Relaxed crystal structures

Y4Pd3Sb4 (P-43m), relaxed in PBE:
{"group": "P-43m", "cell": {"a": 6.52}, "sites": [["Y", "4e", 0.2326, 0.2326, 0.2326], ["Sb", "4e", 0.745, 0.745, 0.745], ["Pd", "3c", 0, 0.5, 0.5]]}

Y4Pt3Sb4 (P-43m), relaxed in PBE:
{"group": "P-43m", "cell": {"a": 6.529}, "sites": [["Y", "4e", 0.232, 0.232, 0.232], ["Sb", "4e", 0.7438, 0.7438, 0.7438], ["Pt", "3c", 0, 0.5, 0.5]]}

YSbTe (P4/nmm), relaxed in PBE:
{"group": "P4/nmm", "origin": 2, "cell": {"a": 4.283, "c": 9.294}, "sites": [["Y", "2c", 0.25, 0.25, 0.2759], ["Sb", "2a", 0.75, 0.25, 0], ["Te", "2c", 0.25, 0.25, 0.623]]}

Li3Y2Sb3 (R-3m), relaxed in PBE:
{"group": "R-3m", "cell": {"a": 4.5, "c": 32}, "sites": [["Sb", "3a", 0, 0, 0], ["Sb", "6c", 0, 0, 0.2228], ["Y", "6c", 0, 0, 0.3878], ["Li", "3b", 0, 0, 0.5], ["Li", "6c", 0, 0, 0.1331]]}

Li3YSb2 (P-3m1), no spin, relaxed in PBE:
{"group": "P-3m1", "cell": {"a": 4.543, "c": 7.155}, "sites": [["Y", "1a", 0, 0, 0], ["Sb", "2d", "1/3", "2/3", 0.2488], ["Li", "2d", "1/3", "2/3", 0.6498], ["Li", "1b", 0, 0, 0.5]]}

YPdSb (P63mc), relaxed in PBE:
{"group": "P6_3mc", "cell": {"a": 4.646, "c": 22.822}, "sites": [["Sb", "2a", 0, 0, 0], ["Sb", "2b", "1/3", "2/3", 0.1648], ["Sb", "2b", "1/3", "2/3", 0.8339], ["Y", "2b", "1/3", "2/3", 0.5778], ["Y", "2a", 0, 0, 0.2487], ["Y", "2b", "1/3", "2/3", 0.4154], ["Pd", "2a", 0, 0, 0.1247], ["Pd", "2b", "1/3", "2/3", 0.2911], ["Pd", "2b", "1/3", "2/3", 0.9611]]}

YPtSb (P63mc), no spin, relaxed in PBE:
{"group": "P6_3mc", "cell": {"a": 4.65, "c": 22.913}, "sites": [["Sb", "2a", 0, 0, 0], ["Sb", "2b", "1/3", "2/3", 0.1647], ["Sb", "2b", "1/3", "2/3", 0.8336], ["Y", "2b", "1/3", "2/3", 0.5778], ["Y", "2a", 0, 0, 0.2489], ["Y", "2b", "1/3", "2/3", 0.4158], ["Pt", "2a", 0, 0, 0.125], ["Pt", "2b", "1/3", "2/3", 0.2914], ["Pt", "2b", "1/3", "2/3", 0.9593]]}

YNiSb (P63mc), relaxed in PBE:
{"group": "P6_3mc", "cell": {"a": 4.475, "c": 22.075}, "sites": [["Sb", "2a", 0, 0, 0], ["Sb", "2b", "1/3", "2/3", 0.1654], ["Sb", "2b", "1/3", "2/3", 0.8333], ["Y", "2b", "1/3", "2/3", 0.5802], ["Y", "2a", 0, 0, 0.2491], ["Y", "2b", "1/3", "2/3", 0.4154], ["Ni", "2a", 0, 0, 0.1254], ["Ni", "2b", "1/3", "2/3", 0.2917], ["Ni", "2b", "1/3", "2/3", 0.9621]]}
